Relaxed structures from a DFT study of OH on Se's site in free-standing monolayer PdSe2 (pentagonal)

They can include metastable forms and reference structures, such as a clean host or a free molecule. Learned potentials proposed many of the starting structures, and made any amorphous part.

A slab (HOPd24Se47, charge +2, net moment 1 μB), relaxed in r2SCAN+rVV10:
73
Lattice="16.9274 11.692 0 -16.9274 11.692 0 0 0 18" pbc="T T F"
Se -14.119 10.177 7.981
Se -8.48 10.158 8.133
Se 14.024 10.152 8.093
Se 4.431 18.911 8.078
Se -1.196 1.364 8.165
Se -2.808 4.275 8.178
Se 2.794 4.321 8.222
Se -6.858 7.235 8.152
Se -1.197 7.227 8.193
Se 4.406 7.234 8.231
Se 10.053 7.248 8.19
Se -2.821 10.166 8.168
Se 8.447 10.154 8.189
Se -12.568 13.079 8.211
Se -6.88 13.089 8.186
Se -1.209 13.108 8.199
Se 4.415 13.073 8.203
Se 10.07 13.086 8.167
Se -8.491 16.002 8.188
Se -2.835 16.028 8.158
Se 2.804 16.024 8.194
Se 8.463 15.996 8.154
Se -1.212 18.988 8.152
Se 2.798 10.162 8.26
Pd -0.633 21.222 8.739
Pd -11.919 9.461 8.828
Pd -14.777 12.396 8.792
Pd -9.081 6.542 8.889
Pd -3.421 6.528 8.92
Pd -6.262 9.462 8.907
Pd 10.669 9.472 8.948
Pd -9.107 12.385 8.908
Pd -3.434 12.399 8.929
Pd 7.854 12.392 8.941
Pd 13.543 12.375 8.939
Pd -6.264 15.316 8.932
Pd 5.027 15.318 8.922
Pd 10.682 15.308 8.925
Pd -0.62 15.354 8.939
Pd -3.424 18.265 8.93
Pd 2.208 18.277 8.887
Pd -0.59 3.543 8.969
Pd 4.999 3.61 8.976
Pd 2.192 6.534 9.004
Pd 7.841 6.541 8.953
Pd -0.619 9.466 8.976
Pd 5.025 9.466 8.984
Pd 2.196 12.401 8.984
O -0.008 0.032 9.076
Se 1.576 20.555 9.529
Se -9.713 8.772 9.631
Se 5.621 17.558 9.644
Se -4.028 2.917 9.707
Se 1.626 2.884 9.728
Se -0.031 5.815 9.73
Se 5.632 5.837 9.726
Se -5.649 5.85 9.665
Se -4.041 8.764 9.665
Se 7.251 8.773 9.725
Se -11.322 11.66 9.669
Se -5.655 11.688 9.668
Se -0.029 11.713 9.734
Se 5.64 11.701 9.719
Se 11.289 11.707 9.677
Se -9.697 14.603 9.7
Se -4.04 14.635 9.679
Se 1.592 14.645 9.707
Se 7.249 14.629 9.686
Se -5.64 17.547 9.673
Se 0 17.606 9.683
Se -4.033 20.487 9.696
Se 1.585 8.766 9.758
H -0.209 0.146 10.019

A slab (HOPd24Se47, charge +1), relaxed in r2SCAN+rVV10:
73
Lattice="16.9274 11.692 0 -16.9274 11.692 0 0 0 18" pbc="T T F"
Se -14.116 10.171 7.995
Se 14.026 10.148 8.086
Se -2.834 16.024 8.146
Se 4.434 18.911 8.105
Se -1.202 1.366 8.16
Se -2.812 4.269 8.177
Se 2.799 4.319 8.194
Se -6.861 7.232 8.161
Se -1.209 7.224 8.172
Se 4.402 7.242 8.198
Se 10.054 7.246 8.178
Se -8.476 10.164 8.159
Se -2.821 10.164 8.158
Se 2.802 10.166 8.209
Se 8.45 10.158 8.182
Se -12.562 13.074 8.217
Se -6.881 13.082 8.182
Se -1.216 13.103 8.183
Se 4.412 13.088 8.187
Se 10.068 13.089 8.167
Se -8.486 16.004 8.177
Se 2.804 16.024 8.192
Se 8.466 16.005 8.181
Se -1.211 18.984 8.153
Pd -0.634 21.219 8.739
Pd -14.775 12.395 8.79
Pd -9.08 6.546 8.919
Pd -3.425 6.524 8.916
Pd 7.842 6.542 8.94
Pd -11.918 9.462 8.852
Pd -6.26 9.462 8.919
Pd -0.616 9.462 8.943
Pd 10.668 9.471 8.943
Pd -9.105 12.39 8.928
Pd -3.436 12.398 8.92
Pd 7.853 12.391 8.936
Pd 13.542 12.371 8.934
Pd -6.264 15.314 8.925
Pd -0.621 15.348 8.927
Pd 5.023 15.321 8.936
Pd 10.682 15.309 8.941
Pd -3.425 18.263 8.921
Pd 2.21 18.275 8.901
Pd -0.589 3.544 8.959
Pd 5 3.611 8.958
Pd 2.191 6.536 8.966
Pd 5.022 9.47 8.955
Pd 2.197 12.401 8.958
O -0.005 0.03 9.063
Se 1.568 20.554 9.543
Se -4.029 2.909 9.71
Se 1.63 2.89 9.713
Se -0.026 5.818 9.702
Se 5.629 5.844 9.697
Se -5.647 5.853 9.689
Se -9.714 8.775 9.655
Se -4.039 8.76 9.659
Se 1.592 8.772 9.728
Se 7.24 8.774 9.706
Se -11.317 11.664 9.685
Se -5.65 11.692 9.685
Se -0.021 11.702 9.707
Se 5.636 11.703 9.701
Se 11.29 11.705 9.679
Se -9.699 14.615 9.698
Se -4.042 14.631 9.67
Se 1.586 14.641 9.71
Se 7.24 14.622 9.693
Se -5.637 17.545 9.669
Se 0.001 17.593 9.679
Se 5.626 17.557 9.671
Se -4.036 20.482 9.689
H -0.209 0.145 10.005

A slab (HOPd24Se47, charge +1), relaxed in r2SCAN+rVV10:
73
Lattice="16.9274 11.692 0 -16.9274 11.692 0 0 0 18" pbc="T T F"
H 0.228 23.2 7.737
Se -1.355 1.473 8.344
Se -14.046 10.154 8.277
Se 13.96 10.129 8.467
Se 4.46 18.894 8.529
Se -2.859 4.293 8.586
Se 2.838 4.337 8.62
Se -1.218 7.237 8.637
Se -12.503 13.088 8.641
Se -1.244 18.958 8.573
Se -6.861 7.232 8.662
Se 4.418 7.249 8.728
Se 10.046 7.245 8.722
Se -8.465 10.167 8.658
Se -2.825 10.168 8.667
Se 2.808 10.164 8.742
Se 8.442 10.155 8.733
O -16.889 11.713 8.668
Se -6.876 13.087 8.711
Se -1.217 13.102 8.702
Se 4.416 13.078 8.715
Se 10.054 13.081 8.675
Se -8.484 16.007 8.721
Se -2.847 16.012 8.652
Se 2.811 16.014 8.669
Se 8.461 16 8.69
Pd -14.752 12.395 8.997
Pd -0.665 21.221 9.008
Pd -0.603 3.542 9.263
Pd -11.901 9.455 9.264
Pd 13.53 12.364 9.332
Pd 2.214 18.289 9.296
Pd 5.011 3.613 9.449
Pd -9.082 6.546 9.414
Pd -3.429 6.532 9.391
Pd 2.191 6.528 9.434
Pd -6.256 9.46 9.429
Pd -0.617 9.461 9.443
Pd -9.101 12.387 9.437
Pd -3.437 12.397 9.444
Pd 5.023 15.321 9.44
Pd 10.682 15.304 9.432
Pd -0.621 15.355 9.417
Pd -3.433 18.258 9.409
Pd 7.838 6.541 9.491
Pd 5.023 9.472 9.505
Pd 10.67 9.473 9.467
Pd 2.196 12.401 9.479
Pd 7.848 12.391 9.475
Pd -6.261 15.316 9.464
Se 1.551 20.599 9.812
Se 1.592 2.829 9.993
Se -4.013 2.903 10.146
Se -0.032 5.777 10.114
Se -9.722 8.776 10.137
Se -11.33 11.65 10.139
Se 0.015 17.62 10.109
Se 5.614 17.567 10.146
Se -5.643 5.848 10.181
Se 5.621 5.837 10.233
Se -4.035 8.757 10.167
Se 1.581 8.751 10.23
Se -5.649 11.687 10.207
Se -0.021 11.698 10.223
Se 5.632 11.708 10.25
Se 11.309 11.711 10.174
Se -9.703 14.606 10.224
Se -4.036 14.629 10.2
Se 7.237 14.629 10.215
Se 1.585 14.653 10.204
Se -5.631 17.548 10.205
Se -4.012 20.493 10.153
Se 7.239 8.772 10.263

A slab (HOPd24Se47, charge +1, net moment 2 μB), relaxed in r2SCAN+rVV10:
73
Lattice="16.9274 11.692 0 -16.9274 11.692 0 0 0 18" pbc="T T F"
Se -1.367 1.513 7.885
Se -2.899 4.381 8.144
Se -14.092 10.097 8.158
Se 2.765 4.287 8.314
Se 4.392 7.222 8.338
Se -6.876 7.259 8.288
Se -1.231 7.27 8.258
Se 10.059 7.26 8.338
Se -8.487 10.162 8.281
Se -2.843 10.195 8.315
Se 8.453 10.153 8.338
Se 14.161 10.203 8.252
Se -12.605 13.058 8.305
Se -6.885 13.107 8.333
Se 4.418 13.064 8.343
Se 10.061 13.088 8.309
Se -8.49 16.005 8.318
Se -2.816 16.046 8.342
Se 2.814 15.989 8.336
Se 8.434 16.002 8.293
Se 4.45 18.881 8.257
Se 2.799 10.152 8.361
Se -1.215 13.112 8.352
Se -1.177 18.995 8.354
Pd -0.689 3.615 8.841
Pd -14.795 12.302 8.895
Pd 13.528 12.436 8.947
Pd -3.453 6.579 9.006
Pd -11.894 9.437 8.987
Pd -9.114 12.39 9.041
Pd 10.664 15.325 9.025
Pd -0.525 21.2 8.981
Pd 4.967 3.591 9.078
Pd -9.082 6.544 9.055
Pd 2.165 6.515 9.073
Pd 7.837 6.538 9.083
Pd -6.27 9.484 9.055
Pd -0.632 9.48 9.075
Pd 5.018 9.451 9.1
Pd 10.691 9.49 9.07
Pd -3.442 12.42 9.085
Pd 2.198 12.384 9.113
Pd 7.851 12.385 9.087
Pd -6.266 15.334 9.083
Pd -0.608 15.344 9.113
Pd 5.032 15.297 9.086
Pd 2.233 18.233 9.06
Pd -3.404 18.286 9.086
O 0.21 23.168 9.273
Se 1.459 2.813 9.674
Se -4.015 2.972 9.705
Se -0.071 5.811 9.75
Se 5.614 5.818 9.822
Se -5.656 5.861 9.777
Se 1.567 8.743 9.836
Se -9.69 8.776 9.808
Se -4.052 8.795 9.819
Se -11.335 11.664 9.775
Se -5.664 11.709 9.823
Se 11.324 11.722 9.795
Se -9.725 14.605 9.814
Se 7.255 14.619 9.842
Se -4.047 14.651 9.841
Se 5.634 17.533 9.823
Se -5.629 17.568 9.819
Se -3.993 20.532 9.789
Se 1.655 20.485 9.754
Se 7.24 8.763 9.856
Se -0.025 11.704 9.87
Se 5.636 11.679 9.853
Se 1.604 14.619 9.859
Se 0.021 17.579 9.869
H -0.137 0.105 10.115

A slab (HOPd24Se47, net moment 1 μB), relaxed in r2SCAN+rVV10:
73
Lattice="16.9274 11.692 0 -16.9274 11.692 0 0 0 18" pbc="T T F"
Se -1.369 1.514 7.891
Se -2.898 4.375 8.153
Se -14.09 10.094 8.187
Se 2.77 4.29 8.334
Se -6.874 7.251 8.307
Se -1.229 7.269 8.28
Se -8.481 10.164 8.309
Se -2.835 10.191 8.335
Se 14.166 10.192 8.272
Se -12.606 13.06 8.333
Se -6.883 13.103 8.346
Se 10.063 13.08 8.335
Se -8.484 16.01 8.345
Se 8.441 16.003 8.336
Se 4.452 18.882 8.294
Se 4.392 7.229 8.369
Se 10.059 7.257 8.359
Se 2.804 10.154 8.395
Se 8.461 10.159 8.377
Se -1.211 13.11 8.387
Se 4.419 13.068 8.392
Se -2.805 16.042 8.366
Se 2.818 15.987 8.374
Se -1.175 18.993 8.392
Pd -0.687 3.612 8.85
Pd -14.795 12.303 8.923
Pd -3.449 6.575 9.023
Pd -11.892 9.438 9.02
Pd 13.534 12.43 8.96
Pd -0.525 21.199 9.019
Pd 4.968 3.593 9.106
Pd -9.077 6.545 9.09
Pd 2.167 6.516 9.101
Pd 7.84 6.538 9.113
Pd -6.265 9.481 9.075
Pd -0.628 9.477 9.101
Pd 5.021 9.453 9.141
Pd 10.697 9.488 9.098
Pd -9.11 12.39 9.065
Pd -3.44 12.417 9.106
Pd 7.858 12.385 9.131
Pd -6.262 15.332 9.102
Pd -0.603 15.34 9.146
Pd 5.035 15.299 9.133
Pd 10.67 15.322 9.054
Pd 2.238 18.232 9.101
Pd -3.403 18.282 9.112
Pd 2.202 12.384 9.159
O 0.211 23.166 9.296
Se 1.457 2.817 9.698
Se -4.009 2.964 9.722
Se -0.067 5.803 9.767
Se -5.646 5.859 9.807
Se -9.689 8.777 9.834
Se -4.05 8.789 9.837
Se -11.329 11.667 9.803
Se -5.66 11.707 9.847
Se 11.337 11.719 9.83
Se -9.724 14.604 9.834
Se -5.626 17.565 9.848
Se -3.991 20.525 9.82
Se 1.654 20.488 9.794
Se 5.618 5.821 9.853
Se 1.568 8.744 9.877
Se 7.242 8.762 9.887
Se -0.02 11.696 9.902
Se 5.644 11.681 9.9
Se -4.045 14.646 9.862
Se 1.606 14.621 9.912
Se 7.257 14.618 9.882
Se 5.642 17.538 9.864
Se 0.027 17.573 9.902
H -0.171 0.134 10.109

A slab (HOPd24Se47, net moment 1 μB), relaxed in r2SCAN+rVV10:
73
Lattice="16.9274 11.692 0 -16.9274 11.692 0 0 0 18" pbc="T T F"
H 0.119 23.252 7.767
Se -1.56 1.629 7.865
Se -13.961 10.061 8.181
Se 14.095 10.192 8.311
Se -2.974 4.429 8.391
Se 2.815 4.304 8.462
Se -12.496 13.071 8.483
Se 4.505 18.855 8.521
Se -1.21 18.951 8.526
Se 4.408 7.238 8.612
Se -1.264 7.289 8.565
Se 10.051 7.252 8.611
Se 10.042 13.095 8.621
Se -8.472 16.001 8.633
Se -2.818 16.014 8.648
Se 2.833 15.974 8.642
Se -6.869 7.256 8.694
Se -8.457 10.156 8.67
Se -2.852 10.193 8.708
Se 2.802 10.159 8.684
Se 8.448 10.166 8.653
Se -6.865 13.095 8.699
Se -1.22 13.1 8.722
Se 4.424 13.064 8.696
Se 8.435 16.013 8.685
O 0.252 23.157 8.722
Pd -14.723 12.278 8.794
Pd -0.725 3.623 8.903
Pd -0.539 21.198 8.915
Pd 13.495 12.437 9.086
Pd -11.857 9.427 9.228
Pd 4.985 3.596 9.32
Pd 2.173 6.501 9.293
Pd 10.695 9.489 9.326
Pd 2.251 18.249 9.255
Pd -3.411 18.278 9.323
Pd 7.838 6.535 9.379
Pd -3.463 6.588 9.367
Pd -0.628 9.472 9.415
Pd 5.02 9.453 9.421
Pd -9.099 12.388 9.389
Pd 7.85 12.386 9.436
Pd -6.257 15.337 9.421
Pd -0.6 15.345 9.418
Pd 5.037 15.296 9.442
Pd 10.665 15.322 9.377
Pd -9.08 6.549 9.45
Pd -6.255 9.482 9.469
Pd -3.441 12.421 9.474
Pd 2.203 12.386 9.46
Se 1.427 2.736 9.634
Se 1.633 20.551 9.752
Se -0.051 5.747 9.93
Se -3.999 2.946 9.959
Se -11.345 11.663 10.037
Se -3.959 20.549 9.959
Se 5.609 5.821 10.106
Se 1.574 8.709 10.136
Se 11.35 11.711 10.063
Se -9.731 14.612 10.121
Se -5.623 17.588 10.117
Se 0.04 17.612 10.072
Se -5.645 5.845 10.178
Se -9.702 8.783 10.179
Se -4.04 8.792 10.233
Se 7.241 8.755 10.16
Se -5.658 11.717 10.23
Se -0.007 11.688 10.223
Se 5.639 11.674 10.207
Se 1.605 14.636 10.193
Se 7.249 14.611 10.215
Se -4.04 14.665 10.198
Se 5.62 17.542 10.171

A slab (HOPd24Se47, charge +1), relaxed in HSE06:
73
Lattice="17.0428 11.6918 0 -17.0428 11.6918 0 0 0 17" pbc="T T F"
Se -14.208 10.172 7.508
Se -6.919 7.224 7.649
Se 14.121 10.128 7.587
Se -8.527 10.16 7.649
Se -2.832 10.158 7.646
Se -2.851 16.017 7.64
Se 4.453 18.907 7.602
Se -1.208 1.358 7.669
Se -2.811 4.262 7.676
Se 2.834 4.322 7.675
Se -1.229 7.22 7.662
Se 4.425 7.241 7.681
Se 10.113 7.241 7.669
Se 2.833 10.165 7.694
Se 8.517 10.153 7.672
Se -12.661 13.066 7.71
Se -6.941 13.076 7.669
Se -1.237 13.099 7.671
Se 4.434 13.084 7.678
Se 10.126 13.083 7.658
Se -8.536 15.999 7.663
Se 2.833 16.02 7.682
Se 8.534 15.998 7.674
Se -1.23 18.978 7.653
Pd -0.648 21.212 8.231
Pd -12.001 9.46 8.328
Pd -14.876 12.401 8.288
Pd -0.583 3.558 8.438
Pd 5.037 3.613 8.421
Pd -9.142 6.543 8.389
Pd -3.449 6.521 8.382
Pd 2.209 6.542 8.427
Pd 7.894 6.54 8.404
Pd -6.304 9.459 8.383
Pd -0.62 9.463 8.408
Pd 5.057 9.471 8.421
Pd 10.737 9.468 8.417
Pd -9.168 12.388 8.396
Pd -3.462 12.394 8.387
Pd 2.212 12.401 8.424
Pd 7.905 12.389 8.406
Pd 13.624 12.359 8.406
Pd -6.309 15.31 8.39
Pd -0.63 15.345 8.396
Pd 5.057 15.319 8.407
Pd 10.756 15.305 8.41
Pd -3.454 18.256 8.396
Pd 2.224 18.27 8.372
O -0.038 0.073 8.549
Se 1.565 20.544 9.004
Se 5.675 5.846 9.137
Se -5.676 5.854 9.134
Se -9.789 8.776 9.103
Se -4.078 8.759 9.101
Se -11.387 11.666 9.135
Se -5.682 11.691 9.127
Se -0.012 11.704 9.149
Se 5.683 11.705 9.149
Se 11.375 11.706 9.129
Se -9.774 14.619 9.142
Se -4.084 14.628 9.118
Se 7.28 14.622 9.142
Se -5.671 17.542 9.118
Se 0.01 17.591 9.129
Se 5.675 17.557 9.121
Se -4.064 2.903 9.156
Se 1.647 2.916 9.165
Se -0.013 5.829 9.152
Se 1.595 8.779 9.168
Se 7.279 8.774 9.151
Se 1.584 14.642 9.153
Se -4.084 20.474 9.151
H -0.225 0.17 9.492

A slab (HOPd24Se47, charge +1), relaxed in HSE06:
73
Lattice="17.0428 11.6918 0 -17.0428 11.6918 0 0 0 17" pbc="T T F"
H -16.824 11.546 7.27
Se -14.157 10.162 7.823
Se -1.348 1.469 7.87
Se 14.062 10.106 7.993
Se 4.472 18.895 8.023
Se -2.843 4.279 8.101
Se 2.871 4.341 8.14
Se -6.917 7.228 8.147
Se -1.23 7.232 8.149
Se -1.263 18.953 8.094
O 0 0.071 8.187
Se 4.44 7.245 8.242
Se 10.105 7.236 8.242
Se 8.51 10.146 8.238
Se -8.517 10.167 8.157
Se -2.833 10.162 8.169
Se 2.839 10.161 8.244
Se -12.61 13.084 8.17
Se -6.936 13.082 8.222
Se -1.239 13.098 8.204
Se 4.437 13.072 8.208
Se 10.114 13.072 8.167
Se -8.534 16.002 8.24
Se -2.865 16.005 8.165
Se 2.836 16.01 8.159
Se 8.53 15.994 8.172
Pd -14.858 12.404 8.548
Pd -0.679 21.213 8.541
Pd -11.988 9.454 8.747
Pd -0.592 3.557 8.784
Pd 13.617 12.353 8.813
Pd 2.226 18.283 8.778
Pd 5.047 3.616 8.948
Pd -9.143 6.543 8.874
Pd -3.451 6.526 8.865
Pd 2.21 6.536 8.932
Pd -6.301 9.457 8.9
Pd -0.621 9.463 8.928
Pd -9.165 12.385 8.927
Pd -3.462 12.392 8.926
Pd 7.901 12.39 8.947
Pd 5.057 15.319 8.904
Pd 10.755 15.299 8.895
Pd -0.63 15.351 8.898
Pd -3.462 18.25 8.908
Pd 7.89 6.539 8.988
Pd 5.058 9.473 8.99
Pd 10.739 9.468 8.96
Pd 2.211 12.401 8.953
Pd -6.306 15.311 8.959
Se 1.55 20.581 9.31
Se 1.615 2.864 9.5
Se -4.052 2.896 9.599
Se -5.674 5.847 9.621
Se -0.02 5.794 9.6
Se -9.8 8.774 9.583
Se -4.075 8.753 9.617
Se -11.397 11.648 9.609
Se 11.395 11.714 9.629
Se 0.024 17.616 9.575
Se 5.664 17.567 9.586
Se -4.062 20.484 9.639
Se 5.667 5.842 9.708
Se 1.586 8.764 9.696
Se 7.278 8.777 9.73
Se -5.679 11.683 9.667
Se -0.011 11.703 9.68
Se 5.68 11.714 9.704
Se -9.778 14.607 9.699
Se -4.076 14.625 9.668
Se 7.277 14.632 9.655
Se 1.586 14.656 9.652
Se -5.664 17.544 9.683

A slab (HOPd24Se47, net moment 1 μB), relaxed in HSE06:
73
Lattice="17.0428 11.6918 0 -17.0428 11.6918 0 0 0 17" pbc="T T F"
Se -1.406 1.529 7.399
Se -2.907 4.375 7.668
Se -14.171 10.091 7.722
Se 2.799 4.282 7.848
Se -6.936 7.255 7.827
Se -1.251 7.267 7.796
Se -8.533 10.165 7.848
Se 14.269 10.188 7.787
Se 10.118 13.077 7.842
Se 8.503 16.003 7.844
Se 4.471 18.884 7.816
Se 4.414 7.222 7.878
Se 10.115 7.252 7.882
Se -2.85 10.19 7.856
Se 2.832 10.15 7.891
Se 8.526 10.153 7.886
Se -12.698 13.052 7.862
Se -6.943 13.101 7.886
Se -1.238 13.108 7.896
Se 4.439 13.065 7.889
Se -8.535 16.004 7.877
Se -2.825 16.04 7.889
Se 2.847 15.984 7.873
Se -1.198 18.995 7.912
Pd -0.694 3.62 8.35
Pd -14.895 12.294 8.439
Pd 13.611 12.432 8.445
Pd -3.475 6.576 8.516
Pd -11.972 9.437 8.533
Pd 10.736 15.323 8.538
Pd -0.523 21.204 8.519
Pd 5.002 3.592 8.608
Pd -9.141 6.544 8.588
Pd 2.182 6.517 8.587
Pd 7.891 6.538 8.613
Pd -6.31 9.483 8.583
Pd -0.634 9.479 8.587
Pd 5.053 9.453 8.622
Pd 10.765 9.488 8.593
Pd -9.175 12.392 8.586
Pd -3.466 12.417 8.608
Pd 2.215 12.384 8.631
Pd 7.907 12.384 8.612
Pd -6.307 15.332 8.615
Pd -0.612 15.34 8.63
Pd 5.067 15.297 8.614
Pd 2.251 18.228 8.586
Pd -3.43 18.285 8.613
O 0.23 23.161 8.785
Se 1.465 2.828 9.176
Se -4.057 2.967 9.186
Se -0.055 5.813 9.239
Se 5.661 5.825 9.328
Se -5.68 5.861 9.272
Se -9.764 8.776 9.324
Se -4.088 8.791 9.314
Se 1.571 8.75 9.332
Se -11.402 11.671 9.296
Se -5.689 11.71 9.337
Se 11.413 11.724 9.298
Se -9.802 14.612 9.327
Se 7.292 14.619 9.342
Se -4.082 14.65 9.347
Se 5.688 17.535 9.334
Se -5.657 17.571 9.331
Se -4.031 20.533 9.296
Se 1.654 20.478 9.272
Se 7.278 8.768 9.354
Se -0.01 11.701 9.359
Se 5.687 11.684 9.356
Se 1.605 14.623 9.363
Se 0.035 17.573 9.365
H -0.139 0.123 9.601

A slab (HOPd24Se47, net moment 1 μB), relaxed in HSE06:
73
Lattice="17.0428 11.6918 0 -17.0428 11.6918 0 0 0 17" pbc="T T F"
H 0.103 23.281 7.332
Se -1.572 1.635 7.387
Se -14.069 10.058 7.728
Se 14.207 10.182 7.834
Se -2.97 4.418 7.878
Se 2.835 4.296 7.976
Se -12.605 13.062 8.004
Se 4.511 18.858 8.019
Se 4.426 7.229 8.112
Se 10.11 7.246 8.121
Se -1.277 7.284 8.055
Se 8.514 10.157 8.145
Se 10.098 13.086 8.102
Se -8.525 15.998 8.139
Se 2.857 15.97 8.13
Se -1.226 18.955 8.06
Se -6.933 7.257 8.158
Se -8.513 10.158 8.156
Se -2.86 10.192 8.185
Se 2.831 10.153 8.167
Se -6.927 13.095 8.192
Se -1.242 13.1 8.207
Se 4.441 13.059 8.176
Se -2.832 16.017 8.158
Se 8.496 16.007 8.153
Pd -14.834 12.271 8.336
O 0.268 23.148 8.272
Pd -0.726 3.631 8.408
Pd -0.534 21.202 8.446
Pd 13.576 12.437 8.561
Pd -11.943 9.425 8.715
Pd 2.26 18.241 8.743
Pd 5.016 3.595 8.808
Pd 2.186 6.503 8.775
Pd -3.487 6.587 8.817
Pd 10.764 9.488 8.81
Pd 10.731 15.322 8.822
Pd -3.437 18.28 8.824
Pd -9.144 6.546 8.899
Pd 7.889 6.535 8.862
Pd -6.302 9.482 8.92
Pd -0.633 9.474 8.877
Pd 5.052 9.451 8.889
Pd -9.164 12.389 8.866
Pd -3.467 12.42 8.937
Pd 2.215 12.383 8.92
Pd 7.9 12.383 8.895
Pd -6.302 15.336 8.902
Pd -0.608 15.343 8.895
Pd 5.068 15.293 8.899
Se 1.438 2.757 9.134
Se 1.638 20.532 9.258
Se -4.05 2.951 9.398
Se -0.044 5.765 9.399
Se -4.002 20.554 9.438
Se -11.41 11.663 9.502
Se 11.425 11.717 9.514
Se 0.047 17.605 9.545
Se 5.655 5.823 9.567
Se -5.68 5.85 9.591
Se 1.574 8.72 9.581
Se -9.774 8.78 9.619
Se 7.278 8.761 9.612
Se 5.684 11.677 9.645
Se -9.807 14.615 9.582
Se 1.606 14.633 9.635
Se 7.287 14.614 9.644
Se 5.671 17.54 9.607
Se -5.656 17.587 9.585
Se -4.082 8.792 9.658
Se -5.689 11.715 9.668
Se -0.001 11.693 9.66
Se -4.08 14.661 9.653

A slab (HOPd24Se47, charge -1), relaxed in r2SCAN+rVV10:
73
Lattice="16.9274 11.692 0 -16.9274 11.692 0 0 0 18" pbc="T T F"
Se -1.513 1.568 7.834
Se -2.945 4.403 8.272
Se -1.245 7.28 8.443
Se -14.063 10.041 8.396
Se 14.251 10.257 8.42
Se 2.759 4.268 8.479
Se 4.387 7.227 8.54
Se 10.056 7.266 8.516
Se -8.481 10.151 8.54
Se -12.603 13.047 8.479
Se -6.878 13.104 8.545
Se -8.478 16.009 8.514
Se -6.881 7.251 8.559
Se -2.847 10.199 8.552
Se 2.798 10.155 8.611
Se 8.459 10.172 8.584
Se -1.205 13.113 8.616
Se 4.418 13.066 8.65
Se 10.049 13.075 8.567
Se -2.781 16.049 8.574
Se 2.823 15.977 8.637
Se 8.42 16.005 8.583
Se 4.462 18.865 8.564
Se -1.153 19.017 8.621
Pd -0.736 3.639 8.895
H -0.339 0.33 9.149
Pd -14.786 12.246 9.063
Pd 13.483 12.455 9.091
Pd -3.459 6.584 9.207
Pd 4.96 3.581 9.26
Pd 2.158 6.499 9.254
Pd 7.839 6.535 9.276
Pd -11.872 9.426 9.254
Pd 5.015 9.443 9.343
Pd -6.264 9.486 9.308
Pd -0.638 9.474 9.295
Pd 10.707 9.496 9.261
Pd -9.106 12.388 9.259
Pd -3.438 12.426 9.32
Pd -6.257 15.341 9.283
Pd 10.658 15.322 9.263
Pd -3.39 18.297 9.281
Pd -0.474 21.218 9.255
Pd -9.077 6.543 9.358
Pd 2.198 12.377 9.402
Pd 7.848 12.383 9.371
Pd -0.595 15.339 9.382
Pd 5.036 15.29 9.406
Pd 2.243 18.223 9.36
O 0.3 23.116 9.611
Se 1.372 2.763 9.742
Se -4.001 2.982 9.873
Se -0.078 5.774 9.887
Se -3.958 20.559 9.929
Se -5.63 5.843 10.026
Se 5.613 5.81 10.011
Se -11.333 11.678 9.982
Se 11.348 11.709 10.041
Se -9.732 14.606 9.998
Se -5.621 17.584 10.005
Se 1.685 20.484 10.046
Se 1.55 8.713 10.055
Se 7.239 8.747 10.07
Se -9.673 8.784 10.096
Se -4.048 8.797 10.065
Se -5.658 11.717 10.058
Se -0.027 11.682 10.125
Se 5.639 11.659 10.14
Se 7.261 14.611 10.141
Se -4.045 14.662 10.059
Se 5.648 17.528 10.142
Se 0.022 17.575 10.139
Se 1.603 14.611 10.166

A slab (HOPd24Se47, charge -1, net moment 2 μB), relaxed in r2SCAN+rVV10:
73
Lattice="16.9274 11.692 0 -16.9274 11.692 0 0 0 18" pbc="T T F"
Se -1.366 1.509 7.915
Se -2.916 4.394 8.159
Se -1.233 7.277 8.32
Se -14.096 10.079 8.256
Se 14.168 10.203 8.298
Se 2.775 4.293 8.397
Se -6.88 7.27 8.388
Se 10.064 7.254 8.433
Se -8.478 10.171 8.428
Se -2.845 10.195 8.408
Se 8.46 10.163 8.435
Se -12.587 13.076 8.426
Se -6.867 13.11 8.435
Se 10.061 13.087 8.379
Se -8.482 16.011 8.448
Se -2.814 16.034 8.442
Se 8.434 16.012 8.406
Se 4.439 18.891 8.407
Se 4.393 7.239 8.461
Se 2.799 10.156 8.462
Se -1.22 13.107 8.454
Se 4.417 13.074 8.473
Se 2.818 15.983 8.459
Se -1.197 18.972 8.452
Pd -0.704 3.626 8.854
Pd -14.791 12.319 8.969
Pd 13.528 12.435 8.988
Pd -3.45 6.581 9.066
Pd -11.889 9.452 9.12
Pd 10.696 9.492 9.149
Pd 10.671 15.327 9.099
Pd -0.545 21.187 9.063
Pd 4.983 3.601 9.184
Pd -9.077 6.55 9.175
Pd 2.164 6.517 9.162
Pd 7.845 6.548 9.195
Pd -6.261 9.487 9.178
Pd -0.636 9.477 9.159
Pd 5.016 9.465 9.217
Pd -9.097 12.4 9.173
Pd -3.442 12.416 9.191
Pd 2.197 12.386 9.23
Pd 7.86 12.392 9.195
Pd -6.256 15.337 9.199
Pd -0.611 15.331 9.221
Pd 5.039 15.298 9.217
Pd 2.218 18.224 9.181
Pd -3.418 18.272 9.179
O 0.207 23.154 9.349
Se 1.422 2.822 9.729
Se -4.002 2.975 9.744
Se -0.076 5.795 9.799
Se 5.627 5.833 9.939
Se -5.64 5.858 9.859
Se 1.56 8.741 9.937
Se -9.686 8.776 9.944
Se -4.041 8.786 9.918
Se -11.319 11.68 9.886
Se -5.658 11.714 9.948
Se 11.342 11.726 9.868
Se -9.72 14.619 9.947
Se 5.648 17.533 9.948
Se -5.637 17.572 9.949
Se -3.99 20.532 9.852
Se 1.65 20.492 9.862
Se 7.243 8.773 9.952
Se -0.028 11.691 9.964
Se 5.65 11.69 9.97
Se -4.042 14.645 9.956
Se 1.599 14.621 9.99
Se 7.265 14.624 9.957
Se 0.005 17.564 9.968
H -0.256 0.19 10.085
